Relaxed structures from a DFT study of one W atom on free-standing monolayer h-BN with a six-atom hole (one ring)

They can include metastable forms and reference structures, such as a clean host or a free molecule. Learned potentials proposed many of the starting structures, and made any amorphous part.

A slab (33 B, 33 N and 1 W atoms, net moment 2 μB), relaxed in r2SCAN+rVV10:
67
Lattice="14.9964 0 0 -7.4982 12.9873 0 0 0 14" pbc="T T F"
N 3.744 0.702 0.033
N 6.246 0.713 0.032
N 8.751 0.71 0.032
N 11.263 0.698 0.032
B 5.029 1.444 0.03
B 7.503 1.433 0.031
B 9.996 1.431 0.033
B 12.419 1.478 0.034
B 2.788 1.632 0.029
N -0.004 2.814 0.031
N 2.477 2.926 0.023
N 4.994 2.885 0.024
N 7.497 2.876 0.029
N 10 2.872 0.033
N 12.505 2.868 0.036
B -1.195 3.563 0.033
B 1.148 3.59 0.026
B 3.766 3.645 0.022
B 6.255 3.608 0.025
B 8.749 3.602 0.031
B 11.244 3.606 0.035
N -1.26 5.037 0.032
N 1.224 5.049 0.023
N 6.239 5.043 0.023
N 8.741 5.041 0.031
N 11.237 5.045 0.035
N 3.735 5.06 0.019
B -2.505 5.77 0.034
B -0.025 5.773 0.027
B 2.466 5.774 0.02
B 4.99 5.774 0.02
B 7.493 5.767 0.026
B 9.987 5.778 0.033
N -2.528 7.221 0.033
N -0.025 7.221 0.026
N 2.479 7.216 0.02
N 4.979 7.204 0.019
N 7.481 7.203 0.026
N 9.971 7.222 0.033
B -1.278 7.942 0.03
B 1.225 7.939 0.023
B 3.733 7.939 0.02
B 6.23 7.916 0.023
B -3.783 7.96 0.034
B 8.718 7.951 0.031
N 6.222 9.346 0.026
N -3.806 9.407 0.034
N -1.282 9.387 0.031
N 1.232 9.383 0.025
N 3.742 9.383 0.023
N 8.689 9.398 0.032
B -2.547 10.104 0.033
B -0.025 10.097 0.029
B 2.492 10.096 0.026
B 5.003 10.112 0.026
B 7.434 10.105 0.031
B -5.077 10.178 0.034
N -2.555 11.548 0.033
N -0.015 11.543 0.031
N 2.526 11.54 0.029
N -5.145 11.606 0.034
N 5.102 11.555 0.03
B -3.873 12.209 0.034
B -1.285 12.247 0.032
B 1.258 12.249 0.031
B 3.823 12.226 0.03
W 7.085 12.337 0.034

A slab (33 B, 33 N and 1 W atoms, net moment 2 μB), relaxed in r2SCAN+rVV10:
67
Lattice="14.9964 0 0 -7.4982 12.9873 0 0 0 14" pbc="T T F"
N 3.739 9.383 6.946
W 0.352 0.666 7.018
N 3.704 0.743 7.012
N 6.23 0.721 6.992
N 8.748 0.713 6.976
N 11.268 0.704 6.981
B 4.971 1.441 6.996
B 7.488 1.429 6.983
B 9.998 1.427 6.985
B 2.464 1.477 7.012
B 12.429 1.473 7.002
N 0.042 2.773 7.025
N 2.516 2.905 7.001
N 5.001 2.886 6.984
N 7.503 2.876 6.984
N 10.012 2.871 7.003
N 12.526 2.864 7.025
B -1.179 3.544 7.032
B 1.242 3.579 7.01
B 3.758 3.613 6.985
B 6.251 3.595 6.979
B 8.754 3.59 6.999
B 11.257 3.595 7.024
N -1.232 5.011 7.039
N 1.244 5.035 7.002
N 6.251 5.042 6.973
N 8.756 5.037 7.01
N 11.259 5.033 7.042
N 3.749 5.053 6.97
B 7.501 5.746 6.992
B -2.481 5.753 7.047
B 0.001 5.761 7.02
B 2.49 5.766 6.978
B 4.993 5.759 6.963
B 10.009 5.753 7.035
N -0.011 7.209 7.014
N 2.489 7.213 6.965
N 4.985 7.203 6.951
N 7.497 7.199 6.996
N 10.004 7.201 7.048
B -1.258 7.94 7.032
B 1.236 7.937 6.983
B 3.732 7.945 6.951
B 6.225 7.883 6.967
B 8.762 7.89 7.029
N -1.271 9.384 7.025
N 1.233 9.378 6.974
N 6.204 9.359 6.962
N 8.763 9.373 7.039
B 7.48 9.736 7.001
B -2.524 10.12 7.036
B -0.018 10.102 6.995
B 2.487 10.102 6.957
B -5.01 10.216 7.046
B 4.965 10.178 6.954
N -0.019 11.545 6.987
N 2.507 11.541 6.959
N -5.124 11.619 7.036
N -2.551 11.56 7.023
N 5.06 11.564 6.963
B 3.816 12.221 6.965
B -3.854 12.274 7.025
B -1.286 12.263 7.001
B 1.25 12.252 6.973
N -2.505 7.208 7.053
B -3.75 7.956 7.054
N -3.779 9.405 7.053

A slab (33 B, 33 N and 1 W atoms), relaxed in r2SCAN+rVV10:
67
Lattice="14.9964 0 0 -7.4982 12.9873 0 0 0 14" pbc="T T F"
N 3.777 0.688 6.981
N 6.254 0.711 6.988
N 8.732 0.716 7.001
N 11.209 0.721 7.012
B 5.044 1.444 6.986
B 7.5 1.44 6.996
B 9.975 1.443 7.009
B 12.472 1.391 7.015
B 2.812 1.605 6.989
N -0.015 2.735 7.012
N 12.488 2.832 7.018
N 2.485 2.897 6.997
N 5 2.888 6.992
N 7.492 2.887 7
N 9.983 2.883 7.012
B -1.218 3.508 7.017
B 1.143 3.535 7.008
B 3.769 3.639 6.998
B 6.257 3.618 7
B 8.745 3.611 7.009
B 11.249 3.58 7.017
N -1.25 4.994 7.018
N 1.23 5.007 7.012
N 11.244 5.03 7.019
N 3.745 5.058 7.007
N 6.244 5.06 7.008
N 8.741 5.055 7.014
B -2.492 5.737 7.018
B -0.017 5.736 7.015
B 2.47 5.757 7.011
B 4.997 5.787 7.01
B 7.498 5.781 7.014
B 10.002 5.766 7.018
N -2.504 7.194 7.015
N -0.006 7.19 7.014
N 2.495 7.209 7.014
N 4.995 7.229 7.015
N 7.491 7.23 7.018
N 9.992 7.215 7.018
B -3.75 7.939 7.014
B -1.255 7.916 7.012
B 1.238 7.923 7.013
B 6.241 7.947 7.017
B 8.749 7.94 7.018
B 3.743 7.958 7.015
N -3.762 9.383 7.008
N -1.253 9.361 7.005
N 1.248 9.369 7.009
N 3.762 9.41 7.015
N 6.24 9.411 7.018
N 8.741 9.402 7.016
B 7.494 10.022 7.016
B -2.507 10.085 7.001
B -0.006 10.085 7.004
B 2.496 10.103 7.01
B -5.006 10.177 7.007
B 5.006 10.19 7.016
N -2.51 11.529 6.992
N -0.005 11.532 6.997
N 2.503 11.542 7.008
N -5.06 11.583 6.999
N 5.064 11.633 7.014
B -3.811 12.192 6.99
B -1.261 12.241 6.991
B 1.247 12.256 7.002
B 3.765 12.269 7.011
W 6.733 12.957 7.013

A slab (33 B and 33 N atoms), relaxed in r2SCAN+rVV10:
66
Lattice="14.9964 0 0 -7.4982 12.9873 0 0 0 14" pbc="T T F"
N 3.753 0.698 0.021
N 6.243 0.718 0.019
N 8.729 0.718 0.019
N 11.218 0.698 0.022
B 5.021 1.444 0.023
B 7.486 1.441 0.019
B 9.951 1.444 0.019
B 2.774 1.61 0.03
B 12.197 1.61 0.024
N -0.013 2.84 0.034
N 2.474 2.914 0.04
N 4.99 2.889 0.031
N 7.486 2.887 0.022
N 9.982 2.889 0.018
N 12.498 2.914 0.024
B -1.166 3.595 0.031
B 1.141 3.595 0.04
B 3.754 3.639 0.04
B 6.242 3.612 0.029
B 8.73 3.612 0.02
B 11.217 3.639 0.021
N -1.258 5.056 0.032
N 1.233 5.056 0.044
N 3.736 5.06 0.046
N 6.236 5.052 0.036
N 8.736 5.052 0.023
N 11.235 5.06 0.021
B -2.494 5.777 0.025
B -0.013 5.779 0.038
B 2.468 5.777 0.047
B 4.983 5.775 0.043
B 7.486 5.767 0.03
B 9.988 5.775 0.021
N -2.509 7.218 0.024
N -0.012 7.221 0.037
N 2.484 7.218 0.046
N 4.979 7.213 0.045
N 7.486 7.213 0.032
N 9.993 7.213 0.02
B -1.257 7.941 0.028
B 1.232 7.941 0.04
B 6.219 7.908 0.04
B 8.753 7.908 0.024
B -3.749 7.952 0.02
B 3.724 7.952 0.045
N -3.755 9.383 0.017
N -1.258 9.378 0.024
N 1.233 9.378 0.035
N 3.73 9.383 0.042
N 6.206 9.379 0.039
N 8.765 9.379 0.022
B 7.486 9.77 0.03
B -2.507 10.099 0.019
B -0.013 10.097 0.027
B 2.481 10.099 0.036
B -4.975 10.193 0.019
B 4.95 10.193 0.038
N -2.51 11.539 0.017
N -0.013 11.542 0.022
N 2.485 11.539 0.029
N -5.052 11.569 0.019
N 5.027 11.569 0.032
B -3.822 12.19 0.018
B -1.268 12.249 0.018
B 1.243 12.249 0.023
B 3.797 12.191 0.028
